Relaxed structures: P-3m1 CaZn2P2(0001) on Fm-3m CaF2(111)

1 cell of CaZn2P2(0001) on 1 of CaF2(111), with [2-1-10] along [10-1]; the film is strained by −4.2% and −4.2% in the plane and +2.5% along its normal. The learned potential PET-MAD placed the film on the substrate, for up to three pairs of terminations. DFT then relaxed up to 6 Å on each side of the interface, with the rest of the substrate held and the rest of the film rigid, and the same atoms of each slab alone.

The interface (10 Ca, 12 F, 8 P and 8 Zn atoms), relaxed in r2SCAN+rVV10:
38
Lattice="3.8374 0 0 -1.9187 3.3233 0 0 0 60.48" pbc="T T F"
F 0.004 0.002 7.748
Ca 1.921 1.106 8.556
F 0.004 2.216 9.347
F 1.919 1.107 10.889
Ca -0.004 2.215 11.673
F 1.919 3.322 12.462
F 0 2.216 14.033
Ca 0 0 14.816
F 1.919 1.108 15.599
F 0 0 17.166
Ca 1.919 1.108 17.949
F 0 2.216 18.733
F 1.919 1.107 20.301
Ca 0 2.214 21.084
F -1.918 3.323 21.871
F 0 2.215 23.427
Ca -1.918 3.323 24.217
F 1.919 1.107 24.919
Zn 1.921 1.106 27.079
P -1.917 3.322 27.599
Ca 0.002 2.213 29.489
P 1.922 1.105 31.312
Zn -1.916 3.321 32.07
Zn 1.922 1.106 33.845
P -1.915 3.321 34.609
Ca 0.003 2.213 36.437
P 1.922 1.106 38.266
Zn -1.916 3.321 39.029
Zn 1.922 1.106 40.805
P -1.915 3.321 41.569
Ca 0.003 2.213 43.397
P 1.922 1.106 45.225
Zn -1.916 3.321 45.989
Zn 1.922 1.106 47.764
P -1.916 3.32 48.52
Ca 0.003 2.212 50.332
P 1.92 1.104 52.277
Zn -1.917 3.319 52.701

The strained slab of P-3m1 CaZn2P2(0001) alone (4 Ca, 8 P and 8 Zn atoms), relaxed in r2SCAN+rVV10:
20
Lattice="3.8374 0 0 -1.9187 3.3233 0 0 0 40.32" pbc="T T F"
Zn 1.925 1.105 7.376
P -1.913 3.321 7.811
Ca 0.005 2.212 9.735
P 1.925 1.105 11.557
Zn -1.913 3.321 12.313
Zn 1.925 1.105 14.088
P -1.912 3.321 14.852
Ca 0.006 2.213 16.68
P 1.924 1.105 18.509
Zn -1.913 3.321 19.272
Zn 1.925 1.105 21.047
P -1.912 3.321 21.811
Ca 0.006 2.213 23.639
P 1.924 1.105 25.468
Zn -1.913 3.321 26.231
Zn 1.925 1.105 28.007
P -1.913 3.32 28.763
Ca 0.005 2.212 30.574
P 1.923 1.103 32.52
Zn -1.914 3.319 32.944
